Relaxed crystal structures

Na2MgSiS4 (Pc), relaxed in r2SCAN+rVV10:
{"group": "Pn", "cell": {"a": 9.774, "b": 5.921, "c": 5.952, "beta": 89.86}, "sites": [["Na", "2a", 0, 0.7573, 0], ["Na", "2a", 0.2493, 0.2518, -0.0113], ["Mg", "2a", 0.7497, 0.2961, 0.0288], ["Si", "2a", -0.0006, 0.1762, 0.5588], ["S", "2a", 0.9833, 0.2394, 0.9103], ["S", "2a", 0.8029, 0.2764, 0.4347], ["S", "2a", 0.0156, 0.8239, 0.4919], ["S", "2a", 0.1945, 0.3021, 0.4523]]}

Na2MgSiS4 (I-4), relaxed in r2SCAN+rVV10:
{"group": "I-4", "cell": {"a": 6.417, "c": 8.763}, "sites": [["Na", "2a", 0, 0, 0], ["Na", "2c", 0, 0.5, 0.25], ["Mg", "2d", 0, 0.5, 0.75], ["Si", "2b", 0, 0, 0.5], ["S", "8g", 0.3162, 0.284, 0.1265]]}

Na2ZnSiS4 (Pc), relaxed in r2SCAN+rVV10:
{"group": "Pn", "cell": {"a": 9.257, "b": 6.093, "c": 6.083, "beta": 89.57}, "sites": [["Na", "2a", 0, 0.7755, 0], ["Na", "2a", 0.2539, 0.2713, 0.0041], ["Zn", "2a", 0.7524, 0.3032, 0.0446], ["Si", "2a", 0.0029, 0.1846, 0.551], ["S", "2a", 0.9779, 0.2331, 0.8967], ["S", "2a", 0.7996, 0.2821, 0.4215], ["S", "2a", 0.0301, 0.8467, 0.4691], ["S", "2a", 0.2023, 0.3293, 0.452]]}

Na2ZnSiS4 (Pmn21), relaxed in r2SCAN+rVV10:
{"group": "Pmn2_1", "cell": {"a": 7.367, "b": 7.67, "c": 6.317}, "sites": [["Na", "4b", 0.2579, 0.3413, 0.965], ["Zn", "2a", 0, 0.8661, -0.0218], ["Si", "2a", 0, 0.1539, 0.4846], ["S", "2a", 0, 0.9042, 0.346], ["S", "2a", 0, 0.1328, 0.8182], ["S", "4b", 0.2368, 0.304, 0.3987]]}

Li2CdSiS4 (Pmn21), relaxed in r2SCAN+rVV10:
{"group": "Pmn2_1", "cell": {"a": 7.625, "b": 6.759, "c": 6.314}, "sites": [["Li", "4b", 0.2546, 0.3299, 0], ["Cd", "2a", 0, 0.8547, 0.9998], ["Si", "2a", 0, 0.1763, 0.5005], ["S", "2a", 0, 0.875, 0.4034], ["S", "2a", 0, 0.1959, 0.8371], ["S", "4b", 0.2234, 0.3298, 0.381]]}

Li2MgSiSe4 (I-4), relaxed in HSE06:
{"group": "I-4", "cell": {"a": 5.913, "c": 10.939}, "sites": [["Li", "2a", 0, 0, 0], ["Li", "2c", 0, 0.5, 0.25], ["Mg", "2d", 0, 0.5, 0.75], ["Si", "2b", 0, 0, 0.5], ["Se", "8g", 0.2724, 0.2788, 0.1179]]}

NaLiSiS3 (Pna21), relaxed in r2SCAN+rVV10:
{"group": "Pna2_1", "cell": {"a": 7.086, "b": 12.261, "c": 5.855}, "sites": [["Na", "4a", 0.3165, 0.1826, 0.975], ["Li", "4a", 0.3723, 0.8513, 0.9923], ["Si", "4a", 0.1609, 1.0163, 0.5013], ["S", "4a", 0.2819, 0.1696, 0.4507], ["S", "4a", 0.3248, 0.8858, 0.399], ["S", "4a", 0.1274, 0.9913, 0.8726]]}

Li2MgSiSe4 (P-42c), relaxed in r2SCAN+rVV10:
{"group": "P-42c", "cell": {"a": 5.875, "c": 10.849}, "sites": [["Li", "2b", 0.5, 0, 0.25], ["Li", "2f", 0.5, 0.5, 0], ["Mg", "2e", 0, 0, 0], ["Si", "2d", 0, 0.5, 0.25], ["Se", "8n", 0.2311, 0.2784, 0.1315]]}

Li2MgSiSe4 (P-42c), relaxed in r2SCAN+rVV10:
{"group": "P-42c", "cell": {"a": 5.76, "c": 11.182}, "sites": [["Li", "2b", 0.5, 0, 0.25], ["Li", "2f", 0.5, 0.5, 0], ["Si", "2e", 0, 0, 0], ["Mg", "2d", 0, 0.5, 0.25], ["Se", "8n", 0.2369, 0.2288, 0.1143]]}

Li2ZnSiSe4 (Pc), relaxed in r2SCAN+rVV10:
{"group": "Pn", "cell": {"a": 8.168, "b": 6.77, "c": 6.496, "beta": 90.28}, "sites": [["Li", "2a", 0, 0.8454, 0.005], ["Li", "2a", 0.2578, 0.3256, 0.0134], ["Zn", "2a", 0.7485, 0.3181, 0.0141], ["Si", "2a", 0.0019, 0.1786, 0.5127], ["Se", "2a", 1, 0.1916, 0.8635], ["Se", "2a", 0.7691, 0.3221, 0.3915], ["Se", "2a", 0.0062, 0.8608, 0.3973], ["Se", "2a", 0.2315, 0.3352, 0.3997]]}

Li2MgSiSe4 (Pna21), relaxed in r2SCAN+rVV10:
{"group": "Pna2_1", "cell": {"a": 13.878, "b": 8.233, "c": 6.577}, "sites": [["Li", "4a", 0.0761, 0.743, 0.505], ["Li", "4a", 0.161, 0.5014, 0.0134], ["Mg", "4a", 0.1601, 0.9911, 0.0131], ["Si", "4a", 0.0887, 0.2451, 0.5131], ["Se", "4a", 0.0924, 0.2506, 0.859], ["Se", "4a", 0.1635, 0.0149, 0.4048], ["Se", "4a", 0.0651, 0.7426, 0.8947], ["Se", "4a", 0.163, 0.4735, 0.3962]]}

Li2MgSiSe4 (P21/c), relaxed in r2SCAN+rVV10:
{"group": "P2_1/n", "cell": {"a": 8.465, "b": 14.018, "c": 6.497, "beta": 90.26}, "sites": [["Mg", "4e", 0.4923, 0.1596, 0.3159], ["Li", "4e", -0.007, 0.1646, 0.3128], ["Li", "4e", 0.7365, 0.427, 0.2037], ["Si", "4e", 0.2431, 0.4098, 0.3205], ["Se", "4e", 0.0161, 0.3386, 0.2153], ["Se", "4e", 0.4642, 0.3349, 0.2054], ["Se", "4e", 0.2376, 0.0636, 0.2837], ["Se", "4e", 0.7478, 0.0954, 0.1708]]}
